Relaxed structures from a DFT study of the aqueous cleavage of the Zn-O bond of Zn(OH)(H2O)2-OZn(OH)(H2O)2 (a cluster model of an oxide of In, Ga, Zn or Sn, such as IGZO or ITO) by two HF; 3 further explicit waters, its parts already together

They can include metastable forms and fragments. Learned potentials proposed many of the starting structures.

The reactants' complex (2 F, 18 H, 10 O and 2 Zn atoms, singlet), relaxed in B3LYP-D4 in a continuum of water:
32
pbc="F F F"
O 0.81 3.632 -0.393
Zn 1.393 1.728 -0.245
O 3.38 1.45 -0.379
O 0.848 1.026 1.568
O 0.501 0.545 -1.513
Zn -0.215 -1.1 -0.674
O 1.022 -1.467 0.796
O -0.639 -2.598 -1.928
O -2.026 -0.477 -0.023
F -1.673 1.385 1.697
F -2.377 -4.063 -1.093
O 3.541 -1.096 0.136
O -1.631 3.656 0.485
O -3.375 -2.641 0.792
H -0.15 3.713 -0.063
H 3.914 1.954 0.256
H 3.546 0.466 -0.186
H 0.934 0.025 1.475
H -0.14 1.188 1.697
H 0.787 -2.231 1.341
H -1.384 -3.26 -1.575
H 0.131 -3.139 -2.162
H -2.581 -1.219 0.346
H -1.943 0.237 0.682
H 1.02 0.386 -2.315
H 1.337 4.268 0.117
H 2.587 -1.315 0.383
H 3.734 -1.624 -0.654
H -1.708 2.77 0.951
H -2.274 3.627 -0.24
H -3.039 -3.243 0.06
H -4.333 -2.585 0.661

The products' complex (2 F, 18 H, 10 O and 2 Zn atoms, singlet), relaxed in B3LYP-D4 in a continuum of water:
32
pbc="F F F"
O 2.435 1.403 2.462
Zn 1.049 0.388 1.62
O 1.741 -0.853 0.19
O -0.2 1.782 0.758
O -0.404 -0.606 2.618
Zn -1.328 -0.59 -1.568
O -2.174 -0.87 -3.422
O -0.283 -2.057 -0.907
O -2.942 -0.277 -0.403
F -2.387 0.814 1.767
F -0.4 1.104 -1.775
O 3.254 2.718 0.289
O -0.785 -2.997 1.511
O 2.335 1.004 -1.673
H 3.139 0.834 2.805
H 2.085 -0.261 -0.535
H 0.992 -1.38 -0.248
H -0.262 1.633 -0.22
H -1.107 1.562 1.111
H -1.796 -0.327 -4.135
H -0.045 -2.697 -1.593
H -1.249 -0.116 2.396
H -2.751 0.177 0.496
H -3.645 0.237 -0.83
H -2.166 -1.784 -3.756
H -1.711 -3.275 1.585
H 2.839 3.592 0.329
H 2.983 2.259 1.141
H -0.663 -2.716 0.557
H -0.543 -1.532 2.261
H 2.617 1.696 -1.026
H 1.371 1.136 -1.803

An intermediate (2 F, 18 H, 10 O and 2 Zn atoms, singlet), relaxed in B3LYP-D4 in a continuum of water:
32
pbc="F F F"
O -0.127 1.953 0.026
Zn 1.163 0.556 0.615
O 1.449 0.988 2.565
O 2.822 0.651 -0.503
O 0.464 -1.265 0.481
Zn -0.922 -1.63 -0.916
O -0.34 -0.858 -2.607
O 2.279 -0.689 -2.654
O -2.575 -0.714 -0.12
F -2.254 1.368 1.258
F -1.365 -3.489 -0.965
O -0.803 -2.027 2.777
O -0.659 1.738 -2.559
O -0.972 0.643 3.441
H -1.007 1.796 0.497
H -0.726 -1.311 -3.37
H 1.778 1.885 2.739
H 2.661 0.17 -1.387
H 3.12 1.548 -0.721
H -3.261 -0.51 -0.773
H 2.535 -0.252 -3.48
H 1.272 -0.772 -2.689
H -0.972 -0.34 3.345
H -2.451 0.128 0.437
H 1.193 -1.896 0.378
H -0.32 1.921 -0.958
H 0.529 0.926 3
H -0.179 -2.546 3.305
H -0.548 0.739 -2.653
H 0.03 2.129 -3.117
H -0.309 -1.791 1.949
H -1.505 0.953 2.66

An intermediate (2 F, 18 H, 10 O and 2 Zn atoms, singlet), relaxed in B3LYP-D4 in a continuum of water:
32
pbc="F F F"
O 1.852 -1.851 0.225
Zn 0.291 -1.401 1.295
O 0.674 0.14 2.547
O -0.929 -2.773 1.857
O -0.906 -0.361 -0.168
Zn 0.202 0.434 -1.696
O 1.248 -1.213 -2.151
O -2.053 1.717 0.761
O 1.397 1.7 -0.715
F -0.88 1.253 -3.013
F 0.356 2.391 1.501
O -2.514 -2.424 -0.237
O -2.525 2.873 -1.698
O 3.485 0.239 0.086
H 2.183 -2.745 0.391
H 0.566 1.072 2.142
H 1.564 0.11 2.933
H -1.999 -2.694 0.587
H -1.377 -2.534 2.682
H 2.038 -1.056 -2.692
H -1.199 2.113 1.08
H -2.273 2.196 -0.077
H 2.227 1.222 -0.424
H 0.977 2.029 0.143
H -1.439 0.423 0.247
H 1.57 -1.58 -1.236
H -2.335 -3.113 -0.895
H -1.578 -1.078 -0.396
H -3.43 2.73 -2.011
H -1.96 2.285 -2.258
H 3.81 0.495 0.962
H 2.957 -0.599 0.229

An intermediate (2 F, 18 H, 10 O and 2 Zn atoms, singlet), relaxed in B3LYP-D4 in a continuum of water:
32
pbc="F F F"
O 2.201 -0.498 0.54
Zn 0.366 -1.02 0.26
O -0.734 -1.036 1.999
O 0.117 -2.922 -0.384
O -0.726 0.307 -0.701
Zn -1.023 1.981 0.319
O 0.82 2.721 0.798
O 0.705 1.023 -2.971
O 2.514 1.605 -1.002
F -2.07 3.326 -0.504
F -1.743 1.295 2
O -2.456 -3.367 -0.567
O 1.974 1.131 2.637
O -3.162 -0.792 -0.96
H 2.823 -1.238 0.545
H -1.169 -0.132 2.107
H -0.21 -1.187 2.802
H -0.859 -3.155 -0.507
H 0.558 -3.122 -1.225
H 1.183 2.224 1.584
H 1.439 1.304 -2.373
H 0.37 1.844 -3.363
H 3.437 1.881 -1.101
H 1.46 2.482 0.076
H -0.316 0.526 -1.569
H 2.52 0.761 -0.45
H -2.796 -2.444 -0.724
H -2.739 -3.883 -1.337
H 1.349 0.726 3.257
H 2.12 0.44 1.926
H -3.686 -0.428 -0.23
H -2.269 -0.354 -0.881
